Crystal record: KNa2BaAlSe4 (P-42m)

This crystal was modelled from Na3BaAlSe4 (P-43m; itself a randomly generated crystal) by replacing 33.3% of the Na by K in an ordered pattern.

How was it computed?
The geometry is from PBEsol (VASP, 450 eV cutoff) under symmetry constraints. Single-point runs followed with the hybrid B3LYP (VASP) and rSCAN (GPAW). Values from the machine-learned potential MACE-MPA-0 follow a separate relaxation.

Computing times, on virtual CPUs of a shared server
Method | k-points | One run
PBEsol (VASP) | 4×4×4 | not given
rSCAN (GPAW) | 4×4×4 | 6.1 min on 8 CPUs
B3LYP (VASP) | 2×2×2 | not given
MACE-MPA-0 | n/a | under 1 s on 1 CPU
One run is the wall time to compute the 9-atom cell from scratch, at fixed geometry with those k-points, plus any analysis of its bands, orbitals and charges, which differs between methods.

A machine-learned potential finds that this structure, once disturbed, distorts and gains at least 317 meV per atom.

Where are the atoms?
The crystal is tetragonal (P-42m). Its primitive cell in POSCAR format:
KNa2BaAlSe4
1.0
-6.5312 0 0
0 0 6.4891
0 6.4891 0
K Na Al Se Ba
1 2 1 4 1
Direct
0.5 0 0
0 0 0.5
0 0.5 0
0.5 0.5 0.5
0.2631 0.2896 0.7104
0.7369 0.2896 0.2896
0.2631 0.7104 0.2896
0.7369 0.7104 0.7104
0 0 0

Al has 4 Se at 2.47 Å.

What does the calculation predict?
Property | Method and value
Band gap (eV) | PBEsol gives 1.67, B3LYP gives 3.10, rSCAN gives 2.26
Formation energy (eV/atom) | PBEsol gives −0.861, MACE-MPA-0 gives −0.879
Volume per atom (Å³) | PBEsol gives 30.56, MACE-MPA-0 gives 31.88
Harmonic-mean electron mass (m_e) | PBEsol gives 0.359
Mean electronic permittivity | PBEsol gives 5.01

In PBEsol the gap is indirect; the valence edge is mainly Se p.

What is known of its stability?
At 0 K, PBEsol finds a vibration that is very soft or unstable.